Relaxed crystal structures

BeAs2O6 (P-31m), relaxed in r2SCAN:
{"group": "P-31m", "cell": {"a": 4.677, "c": 4.18}, "sites": [["Be", "1a", 0, 0, 0], ["As", "2d", "1/3", "2/3", 0.5], ["O", "6k", 0.3466, 0, 0.2608]]}

RuAs2O6 (P-31m), relaxed in r2SCAN:
{"group": "P-31m", "cell": {"a": 4.834, "c": 4.4}, "sites": [["Ru", "1a", 0, 0, 0], ["As", "2d", "1/3", "2/3", 0.5], ["O", "6k", 0.3627, 0, 0.2715]]}
